Relaxed structures: Fm-3m TiN(100) on P4/mmm K2PtCl4(001)

5 cells of TiN(100) on 1 of K2PtCl4(001), with [031] along [100]; the film is strained by +4.2% and +4.2% in the plane and −1.5% along its normal. The learned potential PET-MAD placed the film on the substrate, for up to three pairs of terminations. DFT then relaxed up to 6 Å on each side of the interface, with the rest of the substrate held and the rest of the film rigid, and the same atoms of each slab alone.

The interface (20 Cl, 10 K, 30 N, 5 Pt and 30 Ti atoms), relaxed in r2SCAN+rVV10:
95
Lattice="6.9727 0 0 0 6.9727 0 0 0 46.08" pbc="T T F"
K 0.008 3.487 6.852
Cl 1.641 1.631 8.592
Cl 5.329 1.626 8.57
Cl 1.64 5.339 8.596
Cl 5.329 5.336 8.581
Pt 6.971 6.97 8.614
K 3.49 0 10.563
K 6.97 3.489 10.658
Pt 0 0 12.643
Cl 1.636 1.636 12.643
Cl 5.336 1.636 12.643
Cl 1.636 5.336 12.643
Cl 5.336 5.336 12.643
K 3.486 0 14.667
K 0 3.486 14.667
Pt 0 0 16.692
Cl 1.636 1.636 16.692
Cl 5.336 1.636 16.692
Cl 1.636 5.336 16.692
Cl 5.336 5.336 16.692
K 3.486 0 18.716
K 0 3.486 18.716
Pt 0 0 20.74
Cl 1.636 1.636 20.74
Cl 5.336 1.636 20.74
Cl 1.636 5.336 20.74
Cl 5.336 5.336 20.74
K 3.51 0.034 22.52
K 6.879 3.378 23.027
Cl 4.823 5.126 24.448
Cl 4.901 1.575 24.748
Pt 6.254 6.744 25.44
Cl 0.544 4.891 26.13
K 3.039 6.655 26.124
Cl 0.773 1.438 26.244
N 3.219 0.766 28.787
N 5.968 2.181 28.825
N 1.827 3.595 28.829
N 4.581 4.968 28.784
Ti 5.305 0.08 28.925
Ti 1.082 1.489 28.86
Ti 3.931 2.88 28.923
Ti 6.698 4.301 28.875
N 0.417 6.364 28.874
Ti 2.482 5.615 28.987
N 5.29 0.088 30.876
Ti 3.191 0.805 30.897
N 1.112 1.48 30.873
Ti 6.014 2.173 30.905
N 3.904 2.875 30.87
Ti 1.773 3.548 30.91
N 6.689 4.275 30.865
Ti 4.625 4.953 30.909
N 2.509 5.659 30.904
Ti 0.413 6.389 30.922
Ti 5.307 0.081 32.963
N 3.207 0.786 32.989
Ti 1.113 1.495 32.961
N 5.992 2.18 32.992
Ti 3.902 2.872 32.965
N 1.812 3.577 32.993
Ti 6.686 4.263 32.962
N 4.598 4.967 32.993
Ti 2.504 5.677 32.971
N 0.416 6.363 33
N 5.3 0.089 35.043
N 1.116 1.484 35.043
N 3.905 2.878 35.043
N 6.694 4.273 35.043
N 2.51 5.667 35.043
Ti 3.204 0.786 35.063
Ti 5.993 2.18 35.063
Ti 1.809 3.575 35.063
Ti 4.598 4.969 35.063
Ti 0.414 6.364 35.063
Ti 5.298 0.087 37.122
N 3.207 0.785 37.141
Ti 1.114 1.481 37.122
N 5.996 2.18 37.141
Ti 3.903 2.876 37.122
N 1.812 3.574 37.141
Ti 6.692 4.27 37.122
N 4.601 4.969 37.141
Ti 2.509 5.665 37.122
N 0.418 6.363 37.141
Ti 3.208 0.783 39.084
Ti 5.997 2.178 39.084
Ti 1.813 3.572 39.084
Ti 4.602 4.967 39.084
Ti 0.418 6.362 39.084
N 5.301 0.089 39.23
N 1.117 1.484 39.23
N 3.906 2.878 39.23
N 6.696 4.273 39.23
N 2.512 5.667 39.23

The slab of P4/mmm K2PtCl4(001) alone (20 Cl, 10 K and 5 Pt atoms), relaxed in r2SCAN+rVV10:
35
Lattice="6.9727 0 0 0 6.9727 0 0 0 33.6" pbc="T T F"
K 0.008 3.487 6.965
Cl 1.641 1.631 8.704
Cl 5.329 1.626 8.682
Cl 1.64 5.339 8.708
Cl 5.329 5.336 8.693
Pt 6.971 6.97 8.726
K 3.49 0 10.675
K 6.97 3.489 10.771
Pt 0 0 12.755
Cl 1.636 1.636 12.755
Cl 5.336 1.636 12.755
Cl 1.636 5.336 12.755
Cl 5.336 5.336 12.755
K 3.486 0 14.78
K 0 3.486 14.78
Pt 0 0 16.804
Cl 1.636 1.636 16.804
Cl 5.336 1.636 16.804
Cl 1.636 5.336 16.804
Cl 5.336 5.336 16.804
K 3.486 0 18.828
K 0 3.486 18.828
Pt 0 0 20.853
Cl 1.636 1.636 20.853
Cl 5.336 1.636 20.853
Cl 1.636 5.336 20.853
Cl 5.336 5.336 20.853
K 3.48 6.967 22.832
K 0 3.489 22.934
Cl 1.624 1.636 24.905
Cl 5.336 1.637 24.893
Cl 1.624 5.329 24.919
Cl 5.336 5.327 24.908
Pt 6.966 6.968 24.892
K 3.487 0.002 26.597

The strained slab of Fm-3m TiN(100) alone (30 N and 30 Ti atoms), relaxed in r2SCAN+rVV10:
60
Lattice="6.9727 0 0 0 6.9727 0 0 0 24" pbc="T T F"
N 3.222 0.805 6.78
N 6.011 2.2 6.78
N 1.827 3.594 6.78
N 4.617 4.989 6.78
N 0.433 6.383 6.78
Ti 5.313 0.107 6.924
Ti 1.13 1.501 6.924
Ti 3.919 2.896 6.924
Ti 6.708 4.29 6.924
Ti 2.524 5.685 6.924
N 5.313 0.107 8.866
Ti 3.221 0.805 8.904
N 1.13 1.502 8.866
Ti 6.011 2.199 8.904
N 3.919 2.896 8.866
Ti 1.827 3.594 8.904
N 6.708 4.291 8.866
Ti 4.616 4.988 8.904
N 2.524 5.685 8.866
Ti 0.432 6.383 8.904
Ti 5.313 0.108 10.95
Ti 1.13 1.502 10.95
Ti 3.919 2.897 10.95
Ti 6.708 4.291 10.95
Ti 2.524 5.686 10.95
N 3.222 0.805 10.982
N 6.011 2.2 10.982
N 1.827 3.594 10.982
N 4.616 4.989 10.982
N 0.433 6.383 10.982
N 5.316 0.109 13.029
Ti 3.22 0.805 13.048
N 1.132 1.503 13.029
Ti 6.009 2.2 13.048
N 3.921 2.898 13.029
Ti 1.825 3.594 13.048
N 6.71 4.292 13.029
Ti 4.614 4.989 13.048
N 2.527 5.687 13.029
Ti 0.431 6.383 13.048
Ti 5.314 0.106 15.107
N 3.223 0.804 15.127
Ti 1.131 1.501 15.107
N 6.012 2.199 15.127
Ti 3.92 2.895 15.107
N 1.828 3.594 15.127
Ti 6.709 4.29 15.107
N 4.617 4.988 15.127
Ti 2.525 5.684 15.107
N 0.434 6.383 15.127
Ti 3.224 0.803 17.069
Ti 6.013 2.197 17.069
Ti 1.829 3.592 17.069
Ti 4.618 4.987 17.069
Ti 0.435 6.381 17.069
N 5.317 0.109 17.215
N 1.134 1.503 17.215
N 3.923 2.898 17.215
N 6.712 4.292 17.215
N 2.528 5.687 17.215
